Relaxed structures: Im-3m Li(110) on Pm-3m AuZn(111)

12 cells of Li(110) on 6 of AuZn(111), with [1-1-1] along [10-1]; the film is strained by +2.0% and −1.9% in the plane and −0.5% along its normal. The learned potential PET-MAD placed the film on the substrate, for up to three pairs of terminations. DFT then relaxed up to 6 Å on each side of the interface, with the rest of the substrate held and the rest of the film rigid, and the same atoms of each slab alone.

The interface (Au42Li60Zn42), relaxed in r2SCAN+rVV10:
144
Lattice="-8.8809 0 0 2.2202 -11.5366 0 0 0 35.84" pbc="T T F"
Zn -4.438 -10.259 6.756
Zn 0.002 -10.259 6.756
Zn -6.658 -6.413 6.756
Zn -2.218 -6.413 6.756
Zn -4.438 -2.568 6.756
Zn 0.002 -2.568 6.756
Au -4.438 -7.696 7.339
Au 0.003 -7.696 7.339
Au -6.658 -3.85 7.339
Au -2.217 -3.85 7.339
Au -8.878 -0.005 7.339
Au -4.438 -0.005 7.339
Zn -6.657 -8.976 8.091
Zn -2.217 -8.976 8.091
Zn -4.437 -5.131 8.091
Zn 0.003 -5.131 8.091
Zn -6.657 -1.285 8.091
Zn -2.217 -1.285 8.091
Au -4.442 -10.263 9.401
Au -0.002 -10.263 9.401
Au -6.662 -6.417 9.401
Au -2.222 -6.417 9.401
Au -4.442 -2.572 9.401
Au -0.002 -2.572 9.401
Zn -4.443 -7.696 10.119
Zn -0.002 -7.696 10.119
Zn -6.663 -3.85 10.119
Zn -2.222 -3.85 10.119
Zn -4.443 -0.005 10.119
Zn -0.002 -0.005 10.119
Au -6.664 -8.978 11.013
Au -2.223 -8.978 11.013
Au -4.444 -5.133 11.013
Au -0.003 -5.133 11.013
Au -6.664 -1.287 11.013
Au -2.223 -1.287 11.013
Zn -4.44 -10.255 11.987
Zn 0 -10.255 11.987
Zn -6.661 -6.409 11.987
Zn -2.22 -6.409 11.987
Zn -4.44 -2.564 11.987
Zn 0 -2.564 11.987
Au -4.44 -7.691 12.893
Au 0 -7.691 12.893
Au -6.661 -3.845 12.893
Au -2.22 -3.845 12.893
Au -4.44 0 12.893
Au 0 0 12.893
Zn -6.652 -8.992 13.703
Zn -2.206 -9.006 13.743
Zn -4.431 -5.124 13.724
Zn 0.002 -5.103 13.683
Zn -6.642 -1.304 13.711
Zn -2.219 -1.295 13.724
Au -6.683 -6.41 14.627
Au -2.163 -6.429 14.637
Au -4.452 -10.314 14.675
Au 0.063 -10.297 14.667
Au -4.411 -2.564 14.728
Au 0.015 -2.508 14.667
Zn -4.412 -7.679 15.54
Zn -6.633 -3.836 15.649
Zn -2.193 -3.838 15.649
Zn -2.178 -11.496 15.673
Zn 0.01 -7.711 15.723
Zn -8.861 -0.013 15.888
Au -6.632 -8.943 16.399
Au -4.412 -5.083 16.422
Au 0.023 -5.089 16.362
Au -6.572 -1.287 16.425
Au -2.219 -8.951 16.468
Au -2.25 -1.295 16.466
Zn -6.692 -6.383 17.288
Zn -2.176 -6.372 17.305
Zn -4.493 -10.257 17.376
Zn 0.047 -10.235 17.356
Zn 0.027 -2.484 17.358
Zn -4.436 -2.538 17.612
Au -4.451 -7.59 18.203
Au -2.239 -11.384 18.433
Au -6.708 -3.854 18.384
Au -2.164 -3.812 18.392
Au -0.025 -7.656 18.525
Au -0.03 -0.017 18.703
Li -6.62 -8.909 19.014
Li 0 -5.057 18.982
Li -6.54 -1.377 19.021
Li -2.297 -8.887 19.134
Li -4.424 -5.031 19.054
Li -2.38 -1.321 19.079
Li -6.748 -6.267 19.783
Li -2.12 -6.233 19.799
Li -4.493 -10.453 19.917
Li 0.006 -10.247 19.875
Li -0.012 -2.494 19.915
Li -4.464 -7.673 20.682
Li -6.022 -3.595 21.091
Li -2.73 -3.588 21.147
Li -4.505 -0.595 21.128
Li 0.018 -7.293 21.303
Li -6.969 -9.517 21.973
Li -7.517 -0.853 22.004
Li -1.475 -0.755 21.985
Li -1.468 -9.52 22.137
Li 0.103 -4.331 22.069
Li -6.06 -6.397 22.412
Li -2.868 -6.386 22.399
Li -4.191 -9.537 22.501
Li -6.143 -10.926 24.434
Li -3.183 -10.926 24.434
Li -0.222 -10.926 24.434
Li -5.218 -8.042 24.434
Li -2.257 -8.042 24.434
Li 0.703 -8.042 24.434
Li -7.253 -5.157 24.434
Li -4.293 -5.157 24.434
Li -1.332 -5.157 24.434
Li -6.328 -2.273 24.434
Li -3.368 -2.273 24.434
Li -0.407 -2.273 24.434
Li -4.201 -9.482 26.838
Li -1.24 -9.482 26.838
Li 1.72 -9.482 26.838
Li -6.236 -6.598 26.838
Li -3.276 -6.598 26.838
Li -0.315 -6.598 26.838
Li -5.311 -3.714 26.838
Li -2.35 -3.714 26.838
Li 0.61 -3.714 26.838
Li -7.346 -0.83 26.838
Li -4.386 -0.83 26.838
Li -1.425 -0.83 26.838
Li -6.141 -10.919 29.189
Li -3.181 -10.919 29.189
Li -0.22 -10.919 29.189
Li -5.216 -8.035 29.189
Li -2.256 -8.035 29.189
Li 0.705 -8.035 29.189
Li -7.251 -5.15 29.189
Li -4.291 -5.15 29.189
Li -1.331 -5.15 29.189
Li -6.326 -2.266 29.189
Li -3.366 -2.266 29.189
Li -0.405 -2.266 29.189

The strained slab of Im-3m Li(110) alone (Li60), relaxed in r2SCAN+rVV10:
60
Lattice="-8.8809 0 0 2.2202 -11.5366 0 0 0 23.04" pbc="T T F"
Li -6.153 -10.936 6.769
Li -3.193 -10.936 6.769
Li -0.233 -10.936 6.769
Li -5.228 -8.052 6.769
Li -2.268 -8.052 6.769
Li 0.692 -8.052 6.769
Li -7.263 -5.168 6.769
Li -4.303 -5.168 6.769
Li -1.343 -5.168 6.769
Li -6.338 -2.283 6.769
Li -3.378 -2.283 6.769
Li -0.418 -2.283 6.769
Li -4.212 -9.499 9.117
Li -1.251 -9.499 9.117
Li 1.709 -9.499 9.117
Li -6.247 -6.615 9.117
Li -3.286 -6.615 9.117
Li -0.326 -6.615 9.117
Li -5.322 -3.73 9.117
Li -2.361 -3.73 9.117
Li 0.599 -3.73 9.117
Li -7.357 -0.846 9.117
Li -4.397 -0.846 9.117
Li -1.436 -0.846 9.117
Li -6.154 -10.943 11.517
Li -3.194 -10.943 11.517
Li -0.234 -10.943 11.517
Li -5.229 -8.059 11.517
Li -2.269 -8.059 11.517
Li 0.691 -8.059 11.517
Li -7.265 -5.175 11.517
Li -4.304 -5.175 11.517
Li -1.344 -5.175 11.517
Li -6.339 -2.291 11.517
Li -3.379 -2.291 11.517
Li -0.419 -2.291 11.517
Li -4.212 -9.5 13.921
Li -1.252 -9.5 13.921
Li 1.708 -9.5 13.921
Li -6.247 -6.616 13.921
Li -3.287 -6.616 13.921
Li -0.327 -6.616 13.921
Li -5.322 -3.732 13.921
Li -2.362 -3.732 13.921
Li 0.598 -3.732 13.921
Li -7.358 -0.847 13.921
Li -4.397 -0.847 13.921
Li -1.437 -0.847 13.921
Li -6.153 -10.936 16.271
Li -3.192 -10.936 16.271
Li -0.232 -10.936 16.271
Li -5.227 -8.052 16.271
Li -2.267 -8.052 16.271
Li 0.693 -8.052 16.271
Li -7.263 -5.168 16.271
Li -4.302 -5.168 16.271
Li -1.342 -5.168 16.271
Li -6.338 -2.284 16.271
Li -3.377 -2.284 16.271
Li -0.417 -2.284 16.271

The interface (Au42Li60Zn42), relaxed in r2SCAN+rVV10:
144
Lattice="-8.8809 0 0 2.2202 -11.5366 0 0 0 35.84" pbc="T T F"
Au -6.658 -8.977 6.635
Au -2.218 -8.977 6.635
Au -4.438 -5.132 6.635
Au 0.002 -5.132 6.635
Au -6.658 -1.286 6.635
Au -2.218 -1.286 6.635
Zn -4.439 -10.257 7.041
Zn 0.002 -10.257 7.041
Zn -6.659 -6.412 7.041
Zn -2.218 -6.412 7.041
Zn -4.439 -2.566 7.041
Zn 0.002 -2.566 7.041
Au -4.44 -7.696 8.011
Au 0 -7.696 8.011
Au -6.66 -3.85 8.011
Au -2.22 -3.85 8.011
Au -4.44 -0.005 8.011
Au 0 -0.005 8.011
Zn -6.666 -8.976 9.185
Zn -2.226 -8.976 9.185
Zn -4.446 -5.13 9.185
Zn -0.006 -5.13 9.185
Zn -6.666 -1.285 9.185
Zn -2.226 -1.285 9.185
Au -4.446 -10.258 9.92
Au -0.005 -10.258 9.92
Au -6.666 -6.412 9.92
Au -2.225 -6.412 9.92
Au -4.446 -2.567 9.92
Au -0.005 -2.567 9.92
Zn -4.444 -7.69 10.822
Zn -0.003 -7.69 10.822
Zn -6.664 -3.845 10.822
Zn -2.223 -3.845 10.822
Zn -4.444 0 10.822
Zn -0.003 0 10.822
Au -6.661 -8.973 11.782
Au -2.22 -8.973 11.782
Au -4.44 -5.127 11.782
Au 0 -5.127 11.782
Au -6.661 -1.282 11.782
Au -2.22 -1.282 11.782
Zn -4.44 -10.255 12.688
Zn 0 -10.255 12.688
Zn -6.661 -6.409 12.688
Zn -2.22 -6.409 12.688
Zn -4.44 -2.564 12.688
Zn 0 -2.564 12.688
Au -0.002 -7.7 13.534
Au -2.218 -3.836 13.526
Au -4.447 -0.008 13.544
Au 2.216 -11.518 13.556
Au -4.439 -7.689 13.592
Au -6.661 -3.816 13.557
Zn -6.685 -8.954 14.548
Zn -2.187 -9.029 14.501
Zn -4.407 -5.126 14.498
Zn -2.249 -1.259 14.49
Zn -0.024 -5.165 14.599
Zn -6.635 -1.251 14.595
Au -4.449 -10.175 15.32
Au -2.252 -6.503 15.325
Au -6.615 -6.369 15.287
Au 0.012 -2.584 15.255
Au 0.036 -10.236 15.44
Au -4.443 -2.615 15.377
Zn 0.05 -7.483 16.34
Zn -2.052 -4 16.29
Zn -8.818 -0.053 16.319
Zn -4.447 -0.043 16.325
Zn -6.783 -3.876 16.37
Zn -4.471 -7.671 16.587
Au -2.175 -1.401 17.175
Au -2.048 -9.059 17.26
Au -4.444 -4.964 17.273
Au -6.788 -9.112 17.352
Au -6.633 -1.252 17.429
Zn -4.398 -10.149 17.94
Zn -6.602 -6.462 17.884
Zn 0.023 -2.594 17.864
Zn -2.325 -6.512 17.95
Zn -4.402 -2.436 18.086
Zn -0.03 -10.507 18.191
Au -0.008 -5.178 18.161
Li 0.096 -7.974 18.913
Li -2.422 -3.855 18.87
Li -6.498 -3.623 19.026
Li -8.495 -0.102 19.085
Li -4.79 -0.009 19.113
Li -5.615 -8.393 19.538
Li -4.409 -5.748 19.733
Li -2.224 -1.178 19.703
Li -2.584 -8.755 19.762
Li -7.481 -5.964 20.272
Li -1.394 -5.988 20.309
Li -0.14 -3.328 20.287
Li 0.935 -10.075 21.029
Li -4.366 -2.279 21.199
Li -4.726 -10.284 21.75
Li -7.193 -1.735 21.896
Li -1.709 -10.733 22.058
Li -3.569 -7.38 22.161
Li -5.635 -4.717 22.216
Li -2.574 -4.387 22.214
Li -0.597 -7.717 22.269
Li -6.508 -7.608 22.258
Li -1.331 -1.486 22.279
Li 0.354 -4.684 22.506
Li -5.438 -8.954 24.509
Li -2.478 -8.954 24.509
Li 0.482 -8.954 24.509
Li -7.473 -6.07 24.509
Li -4.513 -6.07 24.509
Li -1.553 -6.07 24.509
Li -6.548 -3.186 24.509
Li -3.588 -3.186 24.509
Li -0.628 -3.186 24.509
Li -8.583 -0.302 24.509
Li -5.623 -0.302 24.509
Li -2.663 -0.302 24.509
Li -4.421 -10.395 26.913
Li -1.461 -10.395 26.913
Li 1.5 -10.395 26.913
Li -6.456 -7.511 26.913
Li -3.496 -7.511 26.913
Li -0.536 -7.511 26.913
Li -5.531 -4.627 26.913
Li -2.571 -4.627 26.913
Li 0.389 -4.627 26.913
Li -7.566 -1.742 26.913
Li -4.606 -1.742 26.913
Li -1.646 -1.742 26.913
Li -5.436 -8.947 29.263
Li -2.476 -8.947 29.263
Li 0.484 -8.947 29.263
Li -7.471 -6.063 29.263
Li -4.511 -6.063 29.263
Li -1.551 -6.063 29.263
Li -6.546 -3.179 29.263
Li -3.586 -3.179 29.263
Li -0.626 -3.179 29.263
Li -8.582 -0.295 29.263
Li -5.621 -0.295 29.263
Li -2.661 -0.295 29.263
